Relaxed structures from a DFT study of S at the Σ5 (210)[001] symmetric tilt grain boundary in fcc Ir

They can include metastable forms and reference structures, such as a clean host or a free molecule. Learned potentials proposed many of the starting structures, and made any amorphous part.

A periodic cell (Ir149S), relaxed in r2SCAN with the first 25 atoms held:
150
Lattice="9.6125 4.2988 0 0 8.5976 0 0 0 26.6006" pbc="T T T"
Ir 0 0.479 1.174
Ir 1.923 4.778 1.174
Ir 5.767 4.778 1.174
Ir 3.845 9.077 1.174
Ir 7.69 9.077 1.174
Ir 0 3.017 1.84
Ir 3.845 3.017 1.84
Ir 1.923 7.316 1.84
Ir 5.767 7.316 1.84
Ir 7.69 11.615 1.84
Ir 0 2.996 24.702
Ir 3.845 2.996 24.702
Ir 1.923 7.295 24.702
Ir 5.767 7.295 24.702
Ir 7.69 11.594 24.702
Ir 0 0.45 25.368
Ir 1.923 4.749 25.368
Ir 5.767 4.749 25.368
Ir 3.845 9.048 25.368
Ir 7.69 9.048 25.368
Ir 1.922 2.208 26.577
Ir 0 6.507 26.577
Ir 3.845 6.507 26.577
Ir 7.69 6.507 26.577
Ir 5.767 10.806 26.577
Ir 1.922 1.306 2.747
Ir -0.001 5.606 2.744
Ir 3.845 5.606 2.744
Ir 7.689 5.606 2.745
Ir 5.768 9.904 2.746
Ir 1.922 3.868 3.643
Ir 5.768 3.869 3.643
Ir 0 8.167 3.644
Ir 3.845 8.168 3.644
Ir 7.689 8.168 3.643
Ir 3.846 2.169 4.449
Ir 1.922 6.47 4.447
Ir 5.767 6.469 4.449
Ir 9.611 6.468 4.45
Ir 7.689 10.768 4.449
Ir 3.846 4.75 5.32
Ir 7.688 4.75 5.323
Ir 1.922 9.046 5.327
Ir 5.767 9.048 5.324
Ir 9.609 9.049 5.32
Ir 1.923 3.038 6.216
Ir 5.767 3.039 6.228
Ir 0 7.337 6.23
Ir 3.845 7.337 6.23
Ir 7.69 7.338 6.228
Ir 0.001 1.333 7.006
Ir 1.922 5.631 6.996
Ir 5.768 5.633 7.003
Ir 3.844 9.93 7.007
Ir 7.689 9.932 7.003
Ir 0.007 3.918 7.903
Ir 3.837 3.918 7.903
Ir 7.696 3.919 7.912
Ir 1.922 8.216 7.917
Ir 5.762 8.218 7.912
Ir 1.922 2.198 8.792
Ir 0.003 6.497 8.787
Ir 3.841 6.496 8.787
Ir 7.693 6.493 8.781
Ir 5.764 10.791 8.781
Ir 0.012 0.501 9.603
Ir 1.921 4.795 9.581
Ir 5.756 4.797 9.581
Ir 3.832 9.099 9.604
Ir 7.699 9.095 9.581
Ir 0.004 3.072 10.478
Ir 3.84 3.072 10.478
Ir 1.922 7.349 10.505
Ir 5.776 7.352 10.466
Ir 7.68 11.651 10.466
Ir 3.846 5.632 11.41
Ir 7.673 5.63 11.381
Ir 5.782 9.928 11.38
Ir 9.609 9.932 11.409
Ir 1.922 1.315 11.484
Ir 5.78 3.901 12.059
Ir 1.921 3.963 12.092
Ir 3.888 8.163 12.074
Ir 7.675 8.2 12.059
Ir 9.568 12.463 12.075
Ir 4.02 2.163 13.211
Ir 9.438 6.463 13.208
Ir 1.924 6.392 13.334
Ir 5.753 6.382 13.288
Ir 7.705 10.682 13.29
S 1.921 1.399 13.87
Ir 1.924 3.626 14.526
Ir 5.788 3.774 14.488
Ir 0.003 8.044 14.497
Ir 3.847 8.045 14.497
Ir 7.673 8.074 14.488
Ir 0.01 5.517 15.148
Ir 3.838 5.517 15.148
Ir 7.705 5.543 15.172
Ir 5.755 9.842 15.172
Ir 3.874 2.977 16.115
Ir 1.925 7.246 16.058
Ir 5.763 7.257 16.064
Ir 9.585 7.276 16.116
Ir 7.697 11.556 16.063
Ir 0.02 0.407 16.932
Ir 1.925 4.669 16.945
Ir 3.828 9.004 16.933
Ir 5.777 4.697 16.951
Ir 7.682 8.995 16.951
Ir 1.924 2.103 17.751
Ir 0.003 6.398 17.758
Ir 3.844 6.399 17.758
Ir 7.681 6.389 17.772
Ir 5.778 10.689 17.772
Ir -0.001 3.835 18.646
Ir 3.848 3.834 18.646
Ir 7.697 3.833 18.643
Ir 1.923 8.144 18.613
Ir 5.764 8.131 18.643
Ir 0.003 1.257 19.525
Ir 1.923 5.55 19.534
Ir 5.767 5.552 19.544
Ir 3.842 9.854 19.525
Ir 7.692 9.851 19.544
Ir 1.924 2.969 20.331
Ir 5.778 2.966 20.311
Ir 0.007 7.265 20.309
Ir 3.842 7.265 20.31
Ir 7.684 7.265 20.311
Ir 3.848 4.689 21.222
Ir 7.693 4.69 21.223
Ir 1.922 8.989 21.214
Ir 5.765 8.989 21.222
Ir 9.61 8.988 21.222
Ir 3.848 2.118 22.093
Ir 1.923 6.417 22.089
Ir 5.767 6.416 22.094
Ir 9.611 6.416 22.093
Ir 7.691 10.715 22.094
Ir 1.923 3.817 22.892
Ir 5.768 3.821 22.9
Ir 0.001 8.12 22.896
Ir 3.845 8.12 22.896
Ir 7.691 8.12 22.9
Ir 1.922 1.267 23.796
Ir 0.001 5.57 23.798
Ir 3.845 5.571 23.798
Ir 7.69 5.568 23.793
Ir 5.768 9.867 23.793

A periodic cell (Ir149S), relaxed in r2SCAN with the first 25 atoms held:
150
Lattice="9.6125 4.2988 0 0 8.5976 0 0 0 26.6006" pbc="T T T"
Ir 0 0.479 1.174
Ir 1.923 4.778 1.174
Ir 5.767 4.778 1.174
Ir 3.845 9.077 1.174
Ir 7.69 9.077 1.174
Ir 0 3.017 1.84
Ir 3.845 3.017 1.84
Ir 1.923 7.316 1.84
Ir 5.767 7.316 1.84
Ir 7.69 11.615 1.84
Ir 0 2.996 24.702
Ir 3.845 2.996 24.702
Ir 1.923 7.295 24.702
Ir 5.767 7.295 24.702
Ir 7.69 11.594 24.702
Ir 0 0.45 25.368
Ir 1.923 4.749 25.368
Ir 5.767 4.749 25.368
Ir 3.845 9.048 25.368
Ir 7.69 9.048 25.368
Ir 1.922 2.208 26.577
Ir 0 6.507 26.577
Ir 3.845 6.507 26.577
Ir 7.69 6.507 26.577
Ir 5.767 10.806 26.577
Ir 1.922 1.298 2.749
Ir 0 5.597 2.748
Ir 3.845 5.597 2.748
Ir 7.69 5.597 2.747
Ir 5.768 9.896 2.749
Ir 1.922 3.855 3.644
Ir 5.767 3.855 3.644
Ir 0 8.154 3.643
Ir 3.844 8.154 3.644
Ir 7.689 8.155 3.643
Ir 3.845 2.153 4.454
Ir 1.923 6.452 4.453
Ir 5.767 6.452 4.453
Ir 9.611 6.453 4.454
Ir 7.69 10.752 4.454
Ir -0.001 4.728 5.324
Ir 3.844 4.726 5.326
Ir 7.689 4.728 5.324
Ir 1.922 9.026 5.328
Ir 5.767 9.026 5.328
Ir 1.921 3.008 6.231
Ir 5.768 3.008 6.231
Ir 0.001 7.31 6.229
Ir 3.845 7.309 6.231
Ir 7.688 7.31 6.229
Ir 1.922 5.599 7.008
Ir 5.766 5.6 7.008
Ir 9.61 5.6 7.011
Ir 3.844 9.896 7.015
Ir 7.692 9.898 7.011
Ir 0 3.883 7.91
Ir 3.845 3.881 7.91
Ir 7.689 3.883 7.911
Ir 1.926 8.182 7.916
Ir 5.764 8.181 7.917
Ir 1.926 2.154 8.788
Ir 0.004 6.457 8.783
Ir 3.844 6.456 8.79
Ir 7.685 6.457 8.784
Ir 5.763 10.752 8.788
Ir 0.002 0.457 9.592
Ir 1.924 4.755 9.591
Ir 5.765 4.755 9.59
Ir 3.844 9.041 9.63
Ir 7.687 9.054 9.591
Ir 0.002 3.01 10.48
Ir 3.844 3.018 10.488
Ir 1.93 7.311 10.502
Ir 5.759 7.311 10.502
Ir 7.687 11.607 10.48
Ir 1.924 1.295 11.411
Ir 0 5.592 11.389
Ir 3.844 5.601 11.406
Ir 7.689 5.592 11.39
Ir 5.764 9.893 11.411
Ir 1.917 3.834 12.056
Ir 5.771 3.834 12.056
Ir 3.844 8.137 12.128
Ir 7.696 8.125 12.05
Ir 9.605 12.424 12.05
Ir 1.904 6.387 13.244
Ir 5.785 6.389 13.245
Ir 9.599 6.405 13.217
Ir 7.703 10.704 13.216
Ir 3.845 2.123 13.299
Ir 1.906 3.872 14.463
Ir 5.785 3.871 14.463
Ir 7.707 8.163 14.453
Ir 9.596 12.462 14.454
Ir 3.846 8.275 14.557
Ir 1.894 1.335 15.098
Ir 7.715 5.604 15.114
Ir 3.846 5.666 15.111
Ir 5.797 9.933 15.098
Ir 9.588 9.903 15.114
Ir 3.845 3.063 16.006
Ir 1.884 7.288 15.979
Ir 5.807 7.288 15.98
Ir 9.611 7.34 16.047
Ir 7.692 11.64 16.047
Ir 0.02 0.483 16.923
Ir 1.922 4.766 16.94
Ir 5.769 4.766 16.94
Ir 7.671 9.081 16.923
S 3.847 8.808 17.469
Ir 1.907 2.19 17.706
Ir 3.845 6.44 17.731
Ir 7.694 6.47 17.749
Ir 5.784 10.788 17.706
Ir 9.61 10.769 17.749
Ir 3.845 3.857 18.599
Ir 7.702 3.895 18.624
Ir 1.903 8.17 18.61
Ir 5.788 8.17 18.609
Ir 9.601 8.194 18.625
Ir -0.001 1.282 19.521
Ir 1.916 5.583 19.532
Ir 5.774 5.582 19.532
Ir 3.845 9.907 19.524
Ir 7.691 9.881 19.521
Ir 1.927 2.998 20.3
Ir 5.765 2.998 20.3
Ir 3.846 7.288 20.326
Ir 7.704 7.291 20.319
Ir 9.601 11.589 20.318
Ir 0.001 4.713 21.212
Ir 3.845 4.714 21.209
Ir 7.689 4.713 21.212
Ir 1.916 9.015 21.224
Ir 5.773 9.015 21.224
Ir 0.003 2.134 22.085
Ir 3.846 2.142 22.102
Ir 1.925 6.435 22.084
Ir 5.766 6.435 22.084
Ir 7.687 10.733 22.084
Ir 1.921 3.838 22.891
Ir 5.769 3.837 22.891
Ir 0.002 8.133 22.894
Ir 3.845 8.135 22.893
Ir 7.69 8.132 22.894
Ir 1.921 1.281 23.788
Ir 3.845 5.577 23.791
Ir 7.691 5.577 23.792
Ir 5.769 9.877 23.788
Ir 9.611 9.877 23.792

A slab (Ir150S), relaxed in r2SCAN with the first 25 atoms held:
151
Lattice="9.6125 4.2988 0 0 8.5976 0 0 0 38" pbc="T T F"
Ir 3.841 2.992 17.566
Ir 1.919 7.29 17.566
Ir 5.764 7.291 17.566
Ir 9.609 7.291 17.566
Ir 7.686 11.589 17.566
Ir 1.919 4.738 18.228
Ir 5.764 4.738 18.228
Ir 9.609 4.738 18.228
Ir 3.841 9.037 18.228
Ir 7.686 9.037 18.228
Ir 1.919 2.225 19.44
Ir 3.841 6.523 19.44
Ir 7.686 6.523 19.44
Ir 5.764 10.822 19.44
Ir 9.609 10.822 19.44
Ir 1.919 4.814 20.633
Ir 5.764 4.814 20.633
Ir 9.609 4.814 20.633
Ir 3.841 9.113 20.633
Ir 7.686 9.113 20.633
Ir 3.841 3.043 21.301
Ir 1.919 7.341 21.301
Ir 5.764 7.341 21.301
Ir 9.609 7.341 21.301
Ir 7.686 11.64 21.301
S 1.921 2.646 5.225
Ir 0.046 2.092 6.461
Ir 3.798 2.093 6.461
Ir 5.765 6.401 6.497
Ir 1.922 6.474 6.497
Ir 7.693 10.7 6.497
Ir 5.762 3.812 7.25
Ir 1.922 3.895 7.174
Ir 7.693 8.11 7.249
Ir 3.848 8.112 7.254
Ir 9.607 12.411 7.253
Ir 3.849 5.534 7.989
Ir 7.693 5.523 7.955
Ir 5.762 9.821 7.954
Ir 9.605 9.833 7.988
Ir 1.921 1.211 8.06
Ir 3.845 3.003 8.922
Ir 1.922 7.299 8.94
Ir 5.774 7.313 8.921
Ir 9.609 7.302 8.922
Ir 7.681 11.612 8.921
Ir 1.921 4.722 9.778
Ir 5.753 4.719 9.81
Ir 9.607 4.727 9.8
Ir 3.847 9.026 9.8
Ir 7.702 9.018 9.81
Ir 1.921 2.123 10.612
Ir 3.847 6.424 10.612
Ir 7.692 6.417 10.6
Ir 5.762 10.716 10.6
Ir 9.607 10.724 10.613
Ir 0.003 3.85 11.491
Ir 3.838 3.85 11.491
Ir 7.68 3.846 11.489
Ir 1.921 8.144 11.496
Ir 5.773 8.145 11.489
Ir 1.919 5.565 12.377
Ir 5.767 5.562 12.365
Ir 9.609 5.559 12.371
Ir 3.842 9.858 12.371
Ir 7.684 9.861 12.365
Ir 1.92 2.975 13.164
Ir 5.763 2.972 13.169
Ir 3.845 7.273 13.169
Ir 7.69 7.271 13.169
Ir 9.608 11.572 13.169
Ir -0.001 4.697 14.082
Ir 3.84 4.696 14.082
Ir 7.686 4.699 14.085
Ir 1.92 9 14.087
Ir 5.766 8.998 14.085
Ir 3.844 2.117 14.942
Ir 1.92 6.417 14.942
Ir 5.764 6.418 14.94
Ir 9.608 6.416 14.941
Ir 7.687 10.716 14.94
Ir 5.763 3.819 15.749
Ir 7.688 8.118 15.749
Ir 1.919 3.818 15.753
Ir 3.843 8.117 15.752
Ir 9.609 12.415 15.752
Ir 1.919 1.273 16.656
Ir 3.841 5.57 16.654
Ir 7.685 5.571 16.657
Ir 5.764 9.869 16.657
Ir 9.608 9.869 16.654
Ir 1.919 1.322 22.218
Ir 3.841 5.621 22.218
Ir 7.686 5.621 22.218
Ir 5.763 9.92 22.218
Ir 9.608 9.919 22.218
Ir 1.92 3.884 23.098
Ir 5.765 3.884 23.098
Ir 3.842 8.183 23.098
Ir 7.687 8.183 23.098
Ir 9.61 12.482 23.098
Ir 3.841 2.182 23.914
Ir 1.919 6.48 23.914
Ir 5.764 6.48 23.914
Ir 9.608 6.48 23.914
Ir 7.686 10.779 23.914
Ir 3.842 4.752 24.798
Ir 7.687 4.752 24.798
Ir 1.92 9.051 24.798
Ir 5.765 9.051 24.798
Ir 9.61 9.051 24.798
Ir 1.919 3.037 25.673
Ir 5.764 3.037 25.673
Ir 3.841 7.336 25.672
Ir 7.686 7.336 25.672
Ir 9.609 11.635 25.672
Ir 1.92 5.629 26.498
Ir 5.765 5.63 26.498
Ir 9.61 5.63 26.498
Ir 3.842 9.928 26.498
Ir 7.687 9.928 26.498
Ir 3.842 3.906 27.381
Ir 7.687 3.906 27.381
Ir 1.92 8.205 27.381
Ir 5.764 8.205 27.381
Ir 9.61 8.205 27.381
Ir 1.921 2.207 28.215
Ir 3.843 6.505 28.215
Ir 7.688 6.505 28.215
Ir 5.766 10.804 28.215
Ir 9.611 10.804 28.215
Ir 1.919 4.79 29.068
Ir 5.764 4.79 29.068
Ir 9.609 4.79 29.068
Ir 3.842 9.089 29.068
Ir 7.687 9.089 29.068
Ir -0.001 3.008 30.011
Ir 3.844 3.008 30.011
Ir 1.922 7.307 30.011
Ir 5.767 7.307 30.011
Ir 7.689 11.605 30.011
Ir 1.921 1.306 30.763
Ir 3.843 5.605 30.763
Ir 7.688 5.605 30.763
Ir 5.766 9.904 30.763
Ir 9.611 9.904 30.763
Ir 1.922 3.89 31.499
Ir 5.768 3.889 31.499
Ir 0 8.188 31.499
Ir 3.845 8.188 31.499
Ir 7.69 8.188 31.499

A slab (Ir149S), relaxed in r2SCAN with the first 25 atoms held:
150
Lattice="9.6125 4.2988 0 0 8.5976 0 0 0 38" pbc="T T F"
Ir 3.841 2.992 17.566
Ir 1.919 7.29 17.566
Ir 5.764 7.291 17.566
Ir 9.609 7.291 17.566
Ir 7.686 11.589 17.566
Ir 1.919 4.738 18.228
Ir 5.764 4.738 18.228
Ir 9.609 4.738 18.228
Ir 3.841 9.037 18.228
Ir 7.686 9.037 18.228
Ir 1.919 2.225 19.44
Ir 3.841 6.523 19.44
Ir 7.686 6.523 19.44
Ir 5.764 10.822 19.44
Ir 9.609 10.822 19.44
Ir 1.919 4.814 20.633
Ir 5.764 4.814 20.633
Ir 9.609 4.814 20.633
Ir 3.841 9.113 20.633
Ir 7.686 9.113 20.633
Ir 3.841 3.043 21.301
Ir 1.919 7.341 21.301
Ir 5.764 7.341 21.301
Ir 9.609 7.341 21.301
Ir 7.686 11.64 21.301
Ir 0 2.114 6.497
Ir 3.845 2.114 6.497
Ir 1.922 6.413 6.497
Ir 5.767 6.413 6.497
Ir 7.689 10.712 6.497
Ir 1.921 3.822 7.242
Ir 5.766 3.822 7.242
Ir 3.843 8.121 7.242
Ir 7.688 8.121 7.242
Ir 9.611 12.42 7.242
Ir 1.921 1.224 7.984
Ir 3.843 5.523 7.984
Ir 7.688 5.523 7.984
Ir 5.766 9.822 7.984
Ir 9.611 9.822 7.984
Ir 3.843 3.008 8.925
Ir 1.921 7.306 8.925
Ir 5.765 7.306 8.925
Ir 9.611 7.306 8.925
Ir 7.688 11.605 8.925
Ir 1.92 4.727 9.798
Ir 5.765 4.727 9.798
Ir 9.61 4.727 9.799
Ir 3.843 9.026 9.799
Ir 7.688 9.026 9.798
Ir 1.92 2.123 10.61
Ir 3.843 6.422 10.61
Ir 7.688 6.422 10.61
Ir 5.765 10.721 10.61
Ir 9.61 10.721 10.61
Ir 3.842 3.846 11.489
Ir 7.687 3.846 11.489
Ir 1.92 8.144 11.489
Ir 5.765 8.145 11.489
Ir 9.61 8.145 11.489
Ir 1.919 5.56 12.367
Ir 5.764 5.56 12.367
Ir 9.609 5.56 12.367
Ir 3.841 9.859 12.367
Ir 7.686 9.859 12.367
Ir 1.92 2.973 13.169
Ir 5.765 2.973 13.17
Ir 3.842 7.272 13.169
Ir 7.687 7.272 13.17
Ir 9.61 11.571 13.17
Ir 3.842 4.699 14.084
Ir 7.687 4.699 14.084
Ir 1.919 8.998 14.084
Ir 5.764 8.997 14.084
Ir 9.609 8.998 14.084
Ir 3.842 2.118 14.94
Ir 1.92 6.417 14.94
Ir 5.764 6.417 14.94
Ir 9.609 6.417 14.94
Ir 7.687 10.716 14.94
Ir 1.919 3.818 15.751
Ir 5.764 3.818 15.751
Ir 3.841 8.117 15.751
Ir 7.687 8.117 15.751
Ir 9.61 12.416 15.751
Ir 1.918 1.272 16.655
Ir 3.841 5.571 16.656
Ir 7.686 5.571 16.656
Ir 5.763 9.87 16.656
Ir 9.608 9.87 16.656
Ir 1.919 1.323 22.212
Ir 3.841 5.623 22.217
Ir 7.688 5.624 22.214
Ir 5.762 9.924 22.214
Ir 9.609 9.92 22.217
Ir 1.92 3.883 23.091
Ir 5.767 3.886 23.099
Ir 3.842 8.181 23.095
Ir 7.684 8.185 23.099
Ir 9.609 12.48 23.096
Ir 3.842 2.184 23.913
Ir 1.919 6.476 23.936
Ir 5.763 6.48 23.913
Ir 9.608 6.483 23.914
Ir 7.686 10.779 23.913
Ir 3.848 4.752 24.8
Ir 7.689 4.755 24.792
Ir 1.919 9.06 24.779
Ir 5.762 9.053 24.792
Ir 9.602 9.052 24.8
Ir 1.919 3.042 25.669
Ir 5.764 3.043 25.669
Ir 3.845 7.333 25.675
Ir 7.686 7.341 25.668
Ir 9.606 11.632 25.676
Ir 1.92 5.624 26.487
Ir 5.775 5.631 26.515
Ir 9.61 5.633 26.493
Ir 3.842 9.932 26.494
Ir 7.678 9.93 26.515
Ir -0.001 3.912 27.392
Ir 3.84 3.912 27.392
Ir 7.697 3.911 27.366
Ir 1.919 8.211 27.358
Ir 5.754 8.21 27.366
Ir 1.92 2.224 28.221
Ir 3.845 6.492 28.214
Ir 7.691 6.505 28.215
Ir 5.762 10.805 28.215
Ir 9.608 10.791 28.214
Ir 0.001 0.488 29.058
Ir 1.919 4.757 29.091
Ir 5.778 4.78 29.076
Ir 3.838 9.087 29.058
Ir 7.672 9.079 29.076
Ir 1.923 7.336 29.926
Ir 0.045 3.031 30.007
Ir 3.796 3.032 30.008
Ir 5.769 7.306 29.991
Ir 7.686 11.606 29.991
Ir 1.921 1.311 30.703
Ir 3.862 5.591 30.792
Ir 7.704 5.606 30.773
Ir 5.75 9.905 30.773
Ir 9.59 9.89 30.793
Ir 5.743 3.853 31.476
Ir 3.875 8.249 31.514
Ir 7.712 8.151 31.476
Ir 9.582 12.546 31.514
S 1.917 6.266 32.02

A slab (Ir149S), relaxed in r2SCAN with the first 25 atoms held:
150
Lattice="9.6125 4.2988 0 0 8.5976 0 0 0 38" pbc="T T F"
Ir 3.841 2.992 17.566
Ir 1.919 7.29 17.566
Ir 5.764 7.291 17.566
Ir 9.609 7.291 17.566
Ir 7.686 11.589 17.566
Ir 1.919 4.738 18.228
Ir 5.764 4.738 18.228
Ir 9.609 4.738 18.228
Ir 3.841 9.037 18.228
Ir 7.686 9.037 18.228
Ir 1.919 2.225 19.44
Ir 3.841 6.523 19.44
Ir 7.686 6.523 19.44
Ir 5.764 10.822 19.44
Ir 9.609 10.822 19.44
Ir 1.919 4.814 20.633
Ir 5.764 4.814 20.633
Ir 9.609 4.814 20.633
Ir 3.841 9.113 20.633
Ir 7.686 9.113 20.633
Ir 3.841 3.043 21.301
Ir 1.919 7.341 21.301
Ir 5.764 7.341 21.301
Ir 9.609 7.341 21.301
Ir 7.686 11.64 21.301
Ir 0 2.115 6.498
Ir 3.845 2.115 6.498
Ir 1.922 6.413 6.498
Ir 5.767 6.414 6.498
Ir 7.689 10.712 6.498
Ir 1.921 3.823 7.243
Ir 5.766 3.823 7.243
Ir 3.843 8.122 7.243
Ir 7.688 8.122 7.243
Ir 9.611 12.421 7.243
Ir 1.921 1.225 7.984
Ir 3.843 5.524 7.984
Ir 7.688 5.524 7.984
Ir 5.766 9.823 7.984
Ir 9.611 9.823 7.984
Ir 3.843 3.008 8.925
Ir 1.92 7.307 8.925
Ir 5.765 7.307 8.925
Ir 9.611 7.307 8.925
Ir 7.688 11.606 8.925
Ir 1.92 4.728 9.799
Ir 5.765 4.728 9.799
Ir 9.61 4.728 9.799
Ir 3.843 9.026 9.799
Ir 7.688 9.027 9.799
Ir 1.92 2.124 10.61
Ir 3.843 6.423 10.61
Ir 7.688 6.423 10.61
Ir 5.765 10.721 10.61
Ir 9.61 10.721 10.61
Ir 3.842 3.846 11.49
Ir 7.687 3.846 11.49
Ir 1.92 8.145 11.49
Ir 5.765 8.145 11.49
Ir 9.61 8.145 11.489
Ir 1.919 5.56 12.367
Ir 5.764 5.561 12.367
Ir 9.609 5.56 12.367
Ir 3.841 9.859 12.367
Ir 7.686 9.859 12.367
Ir 1.92 2.974 13.169
Ir 5.765 2.974 13.17
Ir 3.842 7.272 13.17
Ir 7.687 7.272 13.17
Ir 9.61 11.571 13.17
Ir 3.842 4.699 14.084
Ir 7.687 4.699 14.085
Ir 1.919 8.998 14.084
Ir 5.764 8.998 14.084
Ir 9.609 8.998 14.084
Ir 3.842 2.118 14.94
Ir 1.92 6.417 14.94
Ir 5.764 6.417 14.94
Ir 9.609 6.417 14.94
Ir 7.687 10.716 14.94
Ir 1.919 3.818 15.751
Ir 5.764 3.819 15.751
Ir 3.841 8.117 15.751
Ir 7.687 8.117 15.751
Ir 9.61 12.416 15.751
Ir 1.918 1.272 16.655
Ir 3.841 5.571 16.656
Ir 7.686 5.572 16.656
Ir 5.763 9.87 16.656
Ir 9.608 9.87 16.656
Ir 1.92 1.322 22.214
Ir 3.841 5.623 22.216
Ir 7.688 5.625 22.212
Ir 5.762 9.924 22.213
Ir 9.61 9.921 22.218
Ir 1.92 3.883 23.092
Ir 5.766 3.886 23.097
Ir 3.843 8.181 23.097
Ir 7.684 8.185 23.098
Ir 9.609 12.481 23.094
Ir 3.842 2.183 23.915
Ir 1.917 6.475 23.934
Ir 5.763 6.481 23.912
Ir 9.609 6.483 23.913
Ir 7.686 10.779 23.913
Ir 3.848 4.753 24.801
Ir 7.69 4.757 24.788
Ir 1.921 9.059 24.783
Ir 5.761 9.052 24.793
Ir 9.603 9.052 24.8
Ir 1.921 3.043 25.675
Ir 5.764 3.045 25.666
Ir 3.842 7.332 25.676
Ir 7.689 7.342 25.667
Ir 9.608 11.633 25.674
Ir 0.004 1.335 26.491
Ir 1.921 5.625 26.491
Ir 5.772 5.633 26.51
Ir 3.84 9.931 26.492
Ir 7.678 9.932 26.509
Ir 0.001 3.911 27.391
Ir 3.838 3.913 27.392
Ir 7.701 3.913 27.353
Ir 1.922 8.208 27.373
Ir 5.763 8.214 27.369
Ir 1.921 2.222 28.233
Ir 0.007 6.5 28.211
Ir 3.841 6.492 28.224
Ir 7.69 6.501 28.208
Ir 5.758 10.805 28.214
Ir 0 0.492 29.056
Ir 1.909 4.757 29.117
Ir 5.785 4.774 29.062
Ir 3.842 9.096 29.055
Ir 7.664 9.079 29.071
Ir 0.04 3.036 30.012
Ir 3.798 3.035 30.007
Ir 1.902 7.302 29.977
Ir 5.769 7.312 29.963
Ir 7.69 11.634 29.96
Ir 1.907 1.304 30.709
Ir 9.527 9.894 30.73
Ir 3.904 5.579 30.798
Ir 7.699 5.615 30.77
Ir 5.755 9.916 30.778
Ir 5.763 3.848 31.47
Ir 3.903 8.242 31.514
Ir 7.694 8.156 31.474
Ir 9.561 12.53 31.514
S 2.372 6.643 32.203
